Relaxed structures: P63cm GdInO3(11-20) on I-42d CuGaSe2(101)

1 cell of GdInO3(11-20) on 4 of CuGaSe2(101), with [1-100] along [010]; the film is strained by +2.2% and +0.7% in the plane and −1.3% along its normal. The learned potential PET-MAD placed the film on the substrate, for up to three pairs of terminations. DFT then relaxed up to 6 Å on each side of the interface, with the rest of the substrate held and the rest of the film rigid, and the same atoms of each slab alone.

The interface (40 Cu, 40 Ga, 36 Gd, 36 In, 108 O and 80 Se atoms), relaxed in r2SCAN+rVV10:
340
Lattice="-11.1886 0 0 0 -12.3769 0 0 0 57.6" pbc="T T F"
Se -6.977 -7.072 7.125
Se -1.382 -7.072 7.125
Se -9.774 -0.883 7.125
Se -4.179 -0.883 7.125
Se -9.874 -9.463 8.136
Se -4.28 -9.463 8.136
Se -7.077 -3.274 8.136
Se -1.483 -3.274 8.136
Ga -8.784 -11.539 8.313
Ga -3.19 -11.539 8.313
Ga -5.987 -5.35 8.313
Ga -0.393 -5.35 8.313
Ga -8.403 -7.72 8.91
Ga -2.809 -7.72 8.91
Ga -5.606 -1.532 8.91
Ga -0.012 -1.532 8.91
Se -6.907 -11.954 9.689
Se -1.313 -11.954 9.689
Se -9.704 -5.765 9.689
Se -4.11 -5.765 9.689
Cu -11.076 -10.041 10.129
Cu -5.482 -10.041 10.129
Cu -8.279 -3.852 10.129
Cu -2.685 -3.852 10.129
Se -6.99 -8.272 10.826
Se -1.396 -8.272 10.826
Se -9.787 -2.083 10.826
Se -4.193 -2.083 10.826
Cu -5.627 -6.399 11.442
Cu -0.032 -6.399 11.442
Cu -8.424 -0.21 11.442
Cu -2.83 -0.21 11.442
Se -9.795 -10.711 12.06
Se -4.201 -10.711 12.06
Se -6.998 -4.522 12.06
Se -1.404 -4.522 12.06
Ga -8.392 -8.85 12.701
Ga -2.797 -8.85 12.701
Ga -5.594 -2.662 12.701
Ga 0 -2.662 12.701
Se -9.812 -6.987 13.325
Se -4.217 -6.987 13.325
Se -7.015 -0.798 13.325
Se -1.42 -0.798 13.325
Ga -5.594 -11.312 13.949
Ga 0 -11.312 13.949
Ga -8.392 -5.124 13.949
Ga -2.797 -5.124 13.949
Se -6.993 -9.439 14.592
Se -1.399 -9.439 14.592
Se -9.79 -3.251 14.592
Se -4.196 -3.251 14.592
Cu -5.594 -7.586 15.197
Cu 0 -7.586 15.197
Cu -8.392 -1.397 15.197
Cu -2.797 -1.397 15.197
Se -9.768 -11.911 15.82
Se -4.174 -11.911 15.82
Se -6.971 -5.723 15.82
Se -1.377 -5.723 15.82
Cu -8.392 -10.048 16.444
Cu -2.797 -10.048 16.444
Cu -5.594 -3.859 16.444
Cu 0 -3.859 16.444
Se -9.79 -8.194 17.049
Se -4.196 -8.194 17.049
Se -6.993 -2.006 17.049
Se -1.399 -2.006 17.049
Ga -8.392 -6.322 17.692
Ga -2.797 -6.322 17.692
Ga -5.594 -0.133 17.692
Ga 0 -0.133 17.692
Se -7.015 -10.647 18.315
Se -1.42 -10.647 18.315
Se -9.812 -4.458 18.315
Se -4.217 -4.458 18.315
Ga -5.594 -8.784 18.939
Ga 0 -8.784 18.939
Ga -8.392 -2.595 18.939
Ga -2.797 -2.595 18.939
Se -6.993 -6.911 19.582
Se -1.399 -6.911 19.582
Se -9.79 -0.722 19.582
Se -4.196 -0.722 19.582
Cu -8.392 -11.246 20.187
Cu -2.797 -11.246 20.187
Cu -5.594 -5.057 20.187
Cu 0 -5.057 20.187
Se -9.768 -9.383 20.811
Se -4.174 -9.383 20.811
Se -6.971 -3.194 20.811
Se -1.377 -3.194 20.811
Cu -8.392 -7.519 21.434
Cu -2.797 -7.519 21.434
Cu -5.594 -1.331 21.434
Cu 0 -1.331 21.434
Se -6.993 -11.854 22.039
Se -1.399 -11.854 22.039
Se -9.79 -5.666 22.039
Se -4.196 -5.666 22.039
Ga -5.594 -9.981 22.682
Ga 0 -9.981 22.682
Ga -8.392 -3.793 22.682
Ga -2.797 -3.793 22.682
Se -7.015 -8.118 23.306
Se -1.42 -8.118 23.306
Se -9.812 -1.93 23.306
Se -4.217 -1.93 23.306
Ga -5.594 -6.255 23.929
Ga 0 -6.255 23.929
Ga -8.392 -0.067 23.929
Ga -2.797 -0.067 23.929
Se -9.79 -10.57 24.573
Se -4.196 -10.57 24.573
Se -6.993 -4.382 24.573
Se -1.399 -4.382 24.573
Cu -8.392 -8.717 25.177
Cu -2.797 -8.717 25.177
Cu -5.594 -2.529 25.177
Cu 0 -2.529 25.177
Se -9.768 -6.854 25.801
Se -4.174 -6.854 25.801
Se -6.971 -0.665 25.801
Se -1.377 -0.665 25.801
Cu -0.04 -11.174 26.37
Cu -2.817 -4.966 26.438
Cu -5.551 -11.222 26.453
Cu -8.334 -5.021 26.471
Se -6.906 -9.303 26.957
Se -1.408 -9.327 26.988
Se -9.794 -3.197 27.003
Se -4.252 -3.134 27.07
Ga -0.044 -7.448 27.65
Ga -8.348 -1.386 27.648
Ga -2.794 -1.321 27.649
Ga -5.582 -7.417 27.705
Se -9.705 -11.806 28.075
Se -4.193 -11.802 28.347
Se -1.441 -5.595 28.31
Se -6.913 -5.513 28.357
Ga -8.401 -9.884 28.723
Ga -2.781 -9.894 28.889
Ga -11.07 -3.827 28.987
Ga -5.469 -3.66 29.144
Cu -0.166 -12.358 29.545
Se -9.718 -7.981 29.47
Se -1.351 -1.95 29.472
Se -4.173 -8.016 29.645
Se -7.119 -1.889 29.665
Cu -5.99 -12.189 29.775
Cu -8.714 -5.832 29.789
Cu -3.147 -5.822 29.919
Se -1.26 -10.605 30.581
Se -7.407 -10.611 30.763
Se -10.031 -4.38 31.032
Se -4.289 -4.192 31.142
Cu -9.007 -2.265 31.131
Cu -10.579 -9.347 31.162
Cu -5.434 -9.117 31.185
Cu -2.776 -2.444 31.317
O -9.396 -1.255 32.734
O -2.138 -1.246 32.69
In -9.506 -11.567 32.819
In -2.102 -11.473 32.922
O -9.779 -9.491 32.895
In -5.858 -11.643 32.982
O -5.567 -9.571 33.027
O -5.978 -1.286 32.987
O -2.117 -9.471 33.429
O -3.95 -11.928 33.926
O -0.183 -11.942 33.865
Gd -0.271 -1.999 33.919
O -7.73 -11.213 33.977
Gd -7.706 -8.806 34.046
Gd -7.655 -2.538 33.955
Gd -3.98 -2.001 33.971
Gd -3.937 -8.229 34.059
Gd -0.267 -8.216 34.062
O -3.962 -5.869 34.075
O -0.238 -5.862 34.068
O -7.69 -4.829 34.062
O -2.085 -3.225 34.729
In -5.829 -5.362 34.849
In -9.563 -5.338 34.83
O -9.326 -7.501 34.852
O -6.08 -7.506 34.852
In -2.1 -5.352 34.878
O -9.781 -3.183 34.933
O -5.621 -3.231 35.011
O -2.095 -7.471 35.221
O -7.706 -1.317 35.82
O -0.039 -9.439 35.945
In -3.963 -11.517 36.009
In -0.228 -11.521 35.961
O -4.155 -9.436 35.968
O -0.408 -1.26 36.034
In -7.712 -11.583 36.056
O -3.808 -1.255 36.095
O -7.705 -9.484 36.191
O -9.584 -11.919 36.99
O -5.832 -11.905 36.987
O -2.086 -11.159 36.977
Gd -2.102 -8.709 37.048
Gd -9.557 -8.177 37.042
Gd -5.838 -8.183 37.043
O -5.834 -5.664 37.038
O -9.564 -5.643 37.021
Gd -2.104 -2.546 37.02
Gd -9.581 -2.098 37.003
Gd -5.826 -2.092 37.024
O -2.104 -4.951 37.052
O -7.706 -3.255 37.883
O -3.826 -7.45 37.959
O -0.382 -7.45 37.96
In -7.698 -5.345 38.053
In -3.97 -5.341 38.056
In -0.238 -5.341 38.056
O -4.116 -3.255 38.133
O -0.092 -3.255 38.133
O -7.698 -7.45 38.211
O -2.104 -1.262 38.937
O -9.709 -9.443 39.015
O -5.687 -9.443 39.015
In -9.564 -11.53 39.093
In -5.833 -11.529 39.093
In -2.104 -11.533 39.095
O -9.422 -1.262 39.188
O -5.974 -1.262 39.189
O -2.104 -9.444 39.274
O -3.969 -11.866 40.101
O -0.239 -11.866 40.1
O -7.698 -11.159 40.101
Gd -7.698 -8.698 40.133
Gd -3.969 -8.239 40.14
Gd -0.239 -8.238 40.14
Gd -7.698 -2.509 40.136
Gd -0.24 -2.05 40.129
Gd -3.969 -2.05 40.129
O -3.97 -5.678 40.169
O -0.239 -5.678 40.169
O -7.698 -4.97 40.168
O -2.104 -3.256 40.996
O -9.421 -7.45 41.08
O -5.976 -7.45 41.081
In -9.564 -5.341 41.177
In -5.832 -5.341 41.177
In -2.104 -5.345 41.175
O -2.104 -7.45 41.332
O -9.71 -3.255 41.255
O -5.687 -3.255 41.254
O -4.115 -9.443 42.136
O -0.093 -9.443 42.136
O -7.699 -1.262 42.058
In -7.698 -11.533 42.216
In -3.97 -11.53 42.214
In -0.238 -11.529 42.214
O -3.828 -1.262 42.31
O -0.38 -1.262 42.31
O -7.699 -9.444 42.395
O -9.564 -11.866 43.222
O -5.833 -11.866 43.222
O -2.104 -11.159 43.223
Gd -2.104 -8.698 43.254
Gd -9.563 -8.239 43.261
Gd -5.833 -8.238 43.262
O -9.564 -5.678 43.29
O -5.833 -5.678 43.29
O -2.104 -4.97 43.289
Gd -2.104 -2.509 43.258
Gd -5.834 -2.05 43.251
Gd -9.563 -2.05 43.251
O -7.698 -3.256 44.117
O -3.826 -7.45 44.201
O -0.382 -7.45 44.203
In -7.698 -5.345 44.296
In -3.97 -5.341 44.298
In -0.238 -5.341 44.298
O -4.116 -3.255 44.376
O -0.092 -3.255 44.375
O -7.698 -7.45 44.453
O -2.104 -1.262 45.18
In -9.564 -11.53 45.335
In -5.833 -11.529 45.335
In -2.104 -11.533 45.337
O -9.709 -9.443 45.258
O -5.687 -9.443 45.257
O -9.422 -1.262 45.431
O -5.974 -1.262 45.432
O -2.104 -9.444 45.516
Gd -7.698 -2.462 46.342
Gd -3.958 -1.985 46.336
Gd -0.249 -1.986 46.336
O -3.97 -11.845 46.352
O -0.237 -11.844 46.351
O -7.698 -11.164 46.363
Gd -7.697 -8.751 46.35
Gd -3.986 -8.297 46.353
Gd -0.22 -8.297 46.353
O -3.972 -5.724 46.377
O -0.232 -5.724 46.377
O -7.697 -4.909 46.379
O -2.101 -3.28 47.146
O -9.381 -7.438 47.242
O -6.013 -7.437 47.243
In -2.102 -5.38 47.272
In -9.566 -5.307 47.282
In -5.827 -5.307 47.282
O -9.752 -3.22 47.419
O -5.641 -3.22 47.419
O -2.103 -7.501 47.495
O -7.697 -1.382 48.266
O -11.178 -9.368 48.389
O -4.215 -9.367 48.389
In -7.696 -11.584 48.543
In -3.969 -11.515 48.536
In -0.235 -11.515 48.536
O -3.734 -1.308 48.515
O -0.472 -1.308 48.516
O -7.696 -9.411 48.649
O -9.571 -12.082 49.345
O -5.82 -12.082 49.346
O -2.101 -10.93 49.309
O -9.552 -5.669 49.335
O -5.835 -5.668 49.336
O -2.101 -5.02 49.33
Gd -2.102 -2.644 49.306
Gd -9.605 -2.076 49.339
Gd -5.788 -2.077 49.339
Gd -2.101 -8.625 49.372
Gd -9.519 -8.089 49.353
Gd -5.871 -8.089 49.354
In -3.966 -5.367 50.303
In -0.232 -5.367 50.3
In -7.694 -5.257 50.313
O -7.694 -3.251 50.276
O -3.85 -7.391 50.372
O -0.35 -7.391 50.372
O -4.098 -3.352 50.416
O -0.104 -3.352 50.414
O -7.695 -7.283 50.555

The strained slab of P63cm GdInO3(11-20) alone (36 Gd, 36 In and 108 O atoms), relaxed in r2SCAN+rVV10:
180
Lattice="-11.1886 0 0 0 -12.3769 0 0 0 30.72" pbc="T T F"
O -2.103 -1.103 6.425
O -9.697 -9.559 6.573
O -5.699 -9.559 6.573
O -9.447 -1.21 6.622
O -5.948 -1.21 6.622
In -9.566 -11.569 6.694
In -5.83 -11.569 6.694
In -2.103 -11.458 6.683
O -2.103 -9.456 6.721
Gd -4.007 -8.274 7.638
Gd -0.201 -8.274 7.638
Gd -7.698 -2.451 7.607
Gd -3.928 -1.922 7.634
Gd -0.279 -1.921 7.634
O -3.962 -11.85 7.672
O -0.245 -11.85 7.672
O -7.698 -11.241 7.68
Gd -7.698 -8.844 7.68
O -3.977 -5.89 7.673
O -0.229 -5.89 7.673
O -7.697 -4.769 7.709
O -2.104 -3.24 8.369
O -9.33 -7.494 8.497
O -6.066 -7.494 8.497
In -2.103 -5.399 8.488
In -9.564 -5.337 8.495
In -5.831 -5.337 8.495
O -9.808 -3.201 8.631
O -5.588 -3.201 8.631
O -2.104 -7.564 8.751
O -7.698 -1.318 9.51
O -4.155 -9.422 9.587
O -0.053 -9.422 9.587
In -7.698 -11.579 9.748
In -3.975 -11.506 9.735
In -0.233 -11.506 9.735
O -3.791 -1.251 9.764
O -0.417 -1.251 9.764
O -7.698 -9.482 9.863
O -9.568 -11.919 10.667
O -5.828 -11.919 10.667
O -2.104 -11.12 10.664
Gd -2.104 -8.67 10.686
Gd -9.556 -8.178 10.691
Gd -5.841 -8.178 10.691
O -9.564 -5.655 10.688
O -5.833 -5.655 10.688
O -2.104 -4.996 10.677
Gd -2.104 -2.574 10.682
Gd -9.576 -2.115 10.677
Gd -5.82 -2.115 10.678
O -7.698 -3.266 11.548
O -3.826 -7.457 11.623
O -0.382 -7.458 11.624
In -7.699 -5.352 11.718
In -3.97 -5.349 11.72
In -0.238 -5.348 11.72
O -4.116 -3.262 11.798
O -0.092 -3.262 11.797
O -7.698 -7.457 11.875
O -2.104 -1.269 12.601
O -9.709 -9.45 12.68
O -5.688 -9.451 12.679
In -9.564 -11.537 12.757
In -5.833 -11.536 12.757
In -2.104 -11.54 12.759
O -2.104 -9.451 12.938
O -9.422 -1.27 12.853
O -5.975 -1.269 12.854
O -3.97 -11.873 13.765
O -0.239 -11.873 13.765
O -7.699 -11.166 13.766
Gd -7.699 -8.705 13.797
Gd -3.969 -8.246 13.804
Gd -0.239 -8.245 13.805
O -3.97 -5.685 13.833
O -0.239 -5.685 13.833
O -7.699 -4.978 13.833
Gd -7.698 -2.517 13.801
Gd -3.969 -2.057 13.794
Gd -0.24 -2.058 13.794
O -9.421 -7.457 14.744
O -5.976 -7.458 14.746
O -2.104 -3.263 14.66
In -2.104 -5.352 14.839
In -9.564 -5.349 14.841
In -5.832 -5.348 14.841
O -9.71 -3.262 14.919
O -5.687 -3.262 14.918
O -2.104 -7.457 14.996
O -7.699 -1.269 15.723
O -4.115 -9.45 15.801
O -0.093 -9.451 15.801
In -7.698 -11.54 15.881
In -3.97 -11.537 15.878
In -0.238 -11.536 15.878
O -3.828 -1.27 15.974
O -0.38 -1.269 15.975
O -7.699 -9.451 16.059
O -9.564 -11.873 16.887
O -5.833 -11.873 16.886
O -2.104 -11.166 16.887
Gd -2.104 -8.705 16.919
Gd -9.563 -8.246 16.925
Gd -5.834 -8.245 16.926
Gd -2.104 -2.517 16.922
Gd -9.563 -2.057 16.915
Gd -5.834 -2.058 16.915
O -9.564 -5.685 16.954
O -5.833 -5.685 16.955
O -2.104 -4.978 16.954
O -7.698 -3.263 17.781
O -3.826 -7.457 17.866
O -0.382 -7.458 17.867
In -7.699 -5.352 17.96
In -3.97 -5.349 17.962
In -0.238 -5.348 17.962
O -4.116 -3.262 18.04
O -0.092 -3.262 18.039
O -7.698 -7.457 18.118
O -2.104 -1.269 18.844
O -9.709 -9.45 18.922
O -5.688 -9.451 18.922
In -9.564 -11.537 19
In -5.833 -11.536 19
In -2.104 -11.54 19.002
O -9.422 -1.27 19.095
O -5.975 -1.269 19.096
O -2.104 -9.451 19.181
O -3.971 -11.852 20.016
O -0.237 -11.851 20.016
O -7.698 -11.171 20.027
Gd -7.697 -8.758 20.014
Gd -3.986 -8.304 20.018
Gd -0.22 -8.304 20.018
O -3.972 -5.731 20.041
O -0.232 -5.731 20.041
O -7.697 -4.917 20.043
Gd -7.698 -2.47 20.006
Gd -3.958 -1.992 20
Gd -0.25 -1.993 20
O -2.101 -3.287 20.811
O -9.381 -7.445 20.906
O -6.013 -7.444 20.907
In -2.102 -5.387 20.936
In -9.566 -5.314 20.947
In -5.827 -5.314 20.946
O -9.752 -3.227 21.084
O -5.641 -3.228 21.083
O -2.103 -7.508 21.159
O -7.697 -1.389 21.93
O -11.178 -9.375 22.054
O -4.215 -9.374 22.053
In -7.696 -11.591 22.207
In -3.969 -11.523 22.2
In -0.235 -11.522 22.2
O -3.734 -1.316 22.18
O -0.473 -1.315 22.18
O -7.696 -9.418 22.314
O -9.571 -12.089 23.009
O -5.82 -12.089 23.01
O -2.101 -10.937 22.973
Gd -2.101 -8.632 23.037
Gd -9.519 -8.097 23.018
Gd -5.871 -8.096 23.018
O -9.552 -5.676 22.999
O -5.835 -5.675 23
O -2.101 -5.027 22.994
Gd -2.102 -2.651 22.97
Gd -9.605 -2.083 23.003
Gd -5.788 -2.084 23.003
O -7.694 -3.258 23.941
O -3.85 -7.398 24.036
O -0.35 -7.398 24.036
In -3.966 -5.374 23.967
In -0.232 -5.374 23.965
In -7.694 -5.264 23.977
O -4.098 -3.359 24.081
O -0.104 -3.359 24.078
O -7.695 -7.29 24.219

The interface (40 Cu, 40 Ga, 36 Gd, 36 In, 108 O and 80 Se atoms), relaxed in r2SCAN+rVV10:
340
Lattice="-11.1886 0 0 0 -12.3769 0 0 0 57.6" pbc="T T F"
Se -7.374 -10.71 7.169
Se -1.78 -10.71 7.169
Se -10.171 -4.522 7.169
Se -4.577 -4.522 7.169
Cu -5.675 -11.995 7.859
Cu -0.081 -11.995 7.859
Cu -8.472 -5.806 7.859
Cu -2.878 -5.806 7.859
Cu -5.917 -9.428 8.454
Cu -0.322 -9.428 8.454
Cu -8.714 -3.24 8.454
Cu -3.119 -3.24 8.454
Se -6.889 -7.151 8.752
Se -1.294 -7.151 8.752
Se -9.686 -0.962 8.752
Se -4.092 -0.962 8.752
Ga -8.307 -11.367 9.26
Ga -2.712 -11.367 9.26
Ga -11.104 -5.178 9.26
Ga -5.51 -5.178 9.26
Se -9.768 -9.536 10.005
Se -4.174 -9.536 10.005
Se -6.971 -3.348 10.005
Se -1.377 -3.348 10.005
Ga -8.387 -7.625 10.602
Ga -2.793 -7.625 10.602
Ga -11.184 -1.436 10.602
Ga -5.59 -1.436 10.602
Se -6.996 -11.958 11.24
Se -1.402 -11.958 11.24
Se -9.793 -5.77 11.24
Se -4.199 -5.77 11.24
Cu -5.6 -10.112 11.844
Cu -0.005 -10.112 11.844
Cu -8.397 -3.923 11.844
Cu -2.803 -3.923 11.844
Se -6.971 -8.251 12.467
Se -1.377 -8.251 12.467
Se -9.768 -2.063 12.467
Se -4.174 -2.063 12.467
Cu -5.594 -6.388 13.091
Cu 0 -6.388 13.091
Cu -8.392 -0.2 13.091
Cu -2.797 -0.2 13.091
Se -9.79 -10.723 13.695
Se -4.196 -10.723 13.695
Se -6.993 -4.535 13.695
Se -1.399 -4.535 13.695
Ga -8.392 -8.85 14.338
Ga -2.797 -8.85 14.338
Ga -5.594 -2.662 14.338
Ga 0 -2.662 14.338
Se -9.812 -6.987 14.962
Se -4.217 -6.987 14.962
Se -7.015 -0.798 14.962
Se -1.42 -0.798 14.962
Ga -5.594 -11.312 15.586
Ga 0 -11.312 15.586
Ga -8.392 -5.124 15.586
Ga -2.797 -5.124 15.586
Se -6.993 -9.439 16.229
Se -1.399 -9.439 16.229
Se -9.79 -3.251 16.229
Se -4.196 -3.251 16.229
Cu -5.594 -7.586 16.834
Cu 0 -7.586 16.834
Cu -8.392 -1.397 16.834
Cu -2.797 -1.397 16.834
Se -9.768 -11.911 17.457
Se -4.174 -11.911 17.457
Se -6.971 -5.723 17.457
Se -1.377 -5.723 17.457
Cu -8.392 -10.048 18.081
Cu -2.797 -10.048 18.081
Cu -5.594 -3.859 18.081
Cu 0 -3.859 18.081
Se -9.79 -8.194 18.686
Se -4.196 -8.194 18.686
Se -6.993 -2.006 18.686
Se -1.399 -2.006 18.686
Ga -8.392 -6.322 19.329
Ga -2.797 -6.322 19.329
Ga -5.594 -0.133 19.329
Ga 0 -0.133 19.329
Se -7.015 -10.647 19.953
Se -1.42 -10.647 19.953
Se -9.812 -4.458 19.953
Se -4.217 -4.458 19.953
Ga -5.594 -8.784 20.576
Ga 0 -8.784 20.576
Ga -8.392 -2.595 20.576
Ga -2.797 -2.595 20.576
Se -6.993 -6.911 21.219
Se -1.399 -6.911 21.219
Se -9.79 -0.722 21.219
Se -4.196 -0.722 21.219
Cu -8.392 -11.246 21.824
Cu -2.797 -11.246 21.824
Cu -5.594 -5.057 21.824
Cu 0 -5.057 21.824
Se -9.768 -9.383 22.448
Se -4.174 -9.383 22.448
Se -6.971 -3.194 22.448
Se -1.377 -3.194 22.448
Cu -8.392 -7.519 23.071
Cu -2.797 -7.519 23.071
Cu -5.594 -1.331 23.071
Cu 0 -1.331 23.071
Se -6.993 -11.854 23.676
Se -1.399 -11.854 23.676
Se -9.79 -5.666 23.676
Se -4.196 -5.666 23.676
Ga -5.594 -9.981 24.319
Ga 0 -9.981 24.319
Ga -8.392 -3.793 24.319
Ga -2.797 -3.793 24.319
Se -7.015 -8.118 24.943
Se -1.42 -8.118 24.943
Se -9.812 -1.93 24.943
Se -4.217 -1.93 24.943
Ga -5.594 -6.255 25.567
Ga 0 -6.255 25.567
Ga -8.392 -0.067 25.567
Ga -2.797 -0.067 25.567
Se -4.203 -10.611 26.235
Se -6.969 -4.362 26.186
Se -1.373 -4.365 26.203
Se -9.85 -10.633 26.26
Cu -8.412 -8.805 26.769
Cu -0.031 -2.461 26.83
Cu -2.717 -8.829 26.857
Cu -5.583 -2.497 26.866
Se -9.77 -6.896 27.326
Se -4.074 -6.862 27.297
Se -7.009 -0.677 27.509
Se -1.374 -0.606 27.517
Cu -8.449 -5.008 27.951
Cu -2.696 -5.061 28.094
Cu -5.441 -11.325 28.198
Cu -11.021 -11.236 28.345
Se -6.922 -9.451 28.524
Se -9.744 -3.106 28.605
Se -4.036 -3.128 28.59
Se -1.434 -9.454 28.812
Ga -5.773 -7.367 28.872
Ga -0.05 -7.506 29.144
Ga -8.392 -1.195 29.491
Ga -2.721 -1.232 29.468
Se -7.084 -5.603 29.805
Ga -5.92 -3.578 29.907
Se -1.466 -5.772 30.015
Ga -0.323 -3.706 30.042
Se -4.254 -11.895 30.218
Se -9.658 -11.705 30.316
Ga -8.11 -9.821 30.64
Se -9.374 -7.777 30.584
Ga -2.988 -9.908 30.694
Se -4.532 -8.025 30.781
Se -7.034 -2.066 31.271
Se -1.34 -2.021 31.281
O -7.225 -9.629 32.267
O -2.636 -9.684 32.497
In -6.649 -7.556 32.746
O -10.43 -5.569 32.843
In -3.026 -7.46 32.875
In -10.408 -7.663 32.954
O -6.491 -5.53 32.984
O -3.116 -5.436 33.024
O -10.442 -9.702 33.214
Gd -8.618 -10.915 33.938
Gd -4.784 -10.444 33.946
O -4.861 -8.094 33.88
O -8.45 -7.334 33.876
O -1.175 -7.337 33.856
Gd -8.55 -4.822 33.888
Gd -1.073 -4.777 33.906
Gd -4.819 -4.241 33.934
Gd -1.033 -10.906 33.958
O -4.812 -1.903 34.022
O -8.552 -0.873 33.985
O -1.087 -0.857 34.063
O -6.473 -11.575 34.693
O -3.17 -11.598 34.749
O -10.4 -3.506 34.694
In -10.401 -1.405 34.821
In -6.697 -1.41 34.767
In -2.945 -1.415 34.811
O -6.923 -3.525 34.958
O -2.716 -3.51 34.999
O -10.401 -11.64 35.111
O -8.359 -9.727 35.848
O -4.818 -5.484 35.783
O -1.273 -9.721 35.856
In -8.528 -7.639 35.95
In -4.83 -7.597 35.958
In -1.099 -7.636 35.952
O -8.713 -5.527 36.013
O -0.918 -5.53 36.011
O -4.809 -9.704 36.091
O -10.409 -8.008 36.915
O -6.679 -7.265 36.93
O -2.961 -7.27 36.919
Gd -6.697 -4.676 36.95
O -6.679 -1.059 36.943
Gd -6.677 -10.949 36.965
Gd -2.952 -10.949 36.985
Gd -10.405 -10.449 36.987
Gd -2.939 -4.681 36.955
Gd -10.406 -4.208 36.953
O -10.407 -1.785 36.995
O -2.952 -1.06 36.975
O -4.819 -3.5 37.811
O -8.686 -11.687 37.895
O -0.942 -11.688 37.893
In -8.543 -1.42 37.99
In -4.814 -1.417 37.988
In -1.086 -1.419 37.99
O -4.814 -11.688 38.145
O -8.397 -3.506 38.067
O -1.232 -3.506 38.068
O -6.825 -9.695 38.95
O -2.803 -9.695 38.949
O -10.409 -5.499 38.871
In -10.409 -7.605 39.029
In -6.68 -7.608 39.027
In -2.949 -7.609 39.027
O -6.538 -5.499 39.123
O -3.09 -5.499 39.124
O -10.409 -9.694 39.208
O -4.814 -7.979 40.036
O -8.543 -7.272 40.035
O -1.085 -7.272 40.035
Gd -8.544 -10.9 40.075
Gd -1.085 -10.899 40.074
Gd -4.814 -10.44 40.068
Gd -8.544 -4.711 40.064
Gd -1.085 -4.711 40.064
Gd -4.814 -4.252 40.071
O -4.814 -1.791 40.103
O -8.543 -1.083 40.104
O -1.086 -1.083 40.103
O -10.408 -3.505 40.93
O -6.537 -11.688 41.015
O -3.092 -11.687 41.016
In -10.409 -1.417 41.109
In -6.68 -1.419 41.111
In -2.948 -1.42 41.111
O -6.826 -3.506 41.189
O -2.803 -3.506 41.188
O -10.409 -11.688 41.267
O -4.814 -5.499 41.993
O -8.398 -9.695 42.071
O -1.231 -9.695 42.071
In -8.543 -7.609 42.148
In -1.086 -7.608 42.149
In -4.814 -7.605 42.151
O -8.685 -5.499 42.245
O -0.944 -5.499 42.244
O -4.814 -9.694 42.33
Gd -6.679 -10.899 43.196
Gd -2.949 -10.9 43.196
Gd -10.409 -10.44 43.189
O -10.409 -7.979 43.157
O -6.68 -7.272 43.157
O -2.949 -7.272 43.156
Gd -6.679 -4.711 43.185
Gd -2.95 -4.711 43.185
Gd -10.409 -4.252 43.192
O -10.409 -1.791 43.224
O -6.68 -1.083 43.224
O -2.949 -1.083 43.225
O -8.686 -11.687 44.137
O -0.942 -11.688 44.136
O -4.814 -3.505 44.051
In -8.543 -1.42 44.233
In -4.814 -1.417 44.231
In -1.086 -1.419 44.233
O -8.397 -3.506 44.31
O -1.232 -3.506 44.31
O -4.814 -11.688 44.388
O -10.409 -5.499 45.114
O -6.825 -9.695 45.192
O -2.803 -9.695 45.192
In -10.409 -7.605 45.272
In -6.68 -7.608 45.27
In -2.949 -7.609 45.27
O -6.538 -5.499 45.365
O -3.09 -5.499 45.366
O -10.409 -9.694 45.451
Gd -8.524 -10.841 46.288
Gd -1.101 -10.841 46.288
Gd -4.813 -10.387 46.285
O -4.814 -7.974 46.297
O -8.542 -7.294 46.286
O -1.086 -7.293 46.286
Gd -8.554 -4.776 46.271
Gd -1.074 -4.776 46.27
Gd -4.814 -4.299 46.276
O -4.813 -1.852 46.313
O -8.536 -1.037 46.311
O -1.088 -1.037 46.311
O -10.405 -3.481 47.081
O -6.497 -11.7 47.176
O -3.128 -11.701 47.177
In -6.682 -1.454 47.217
In -2.943 -1.454 47.216
In -10.406 -1.381 47.206
O -10.407 -11.637 47.429
O -6.868 -3.541 47.354
O -2.757 -3.541 47.353
O -4.813 -5.379 48.201
O -8.294 -9.77 48.324
O -1.331 -9.771 48.324
O -0.85 -5.452 48.45
In -8.54 -7.623 48.47
In -4.812 -7.554 48.478
In -1.085 -7.622 48.47
O -8.777 -5.453 48.451
O -4.811 -9.727 48.584
O -10.406 -8.208 49.243
Gd -10.407 -4.117 49.24
Gd -6.635 -11.049 49.288
Gd -2.987 -11.049 49.288
Gd -10.406 -10.513 49.307
O -6.687 -7.056 49.279
O -2.936 -7.056 49.28
Gd -6.721 -4.685 49.273
Gd -2.904 -4.684 49.274
O -10.405 -1.741 49.264
O -6.668 -1.092 49.27
O -2.951 -1.093 49.27
O -4.81 -3.51 50.211
In -4.81 -1.504 50.247
In -8.537 -1.394 50.235
In -1.082 -1.394 50.237
O -8.655 -11.748 50.306
O -0.966 -11.747 50.306
O -8.409 -3.409 50.348
O -1.214 -3.409 50.351
O -4.811 -11.855 50.489
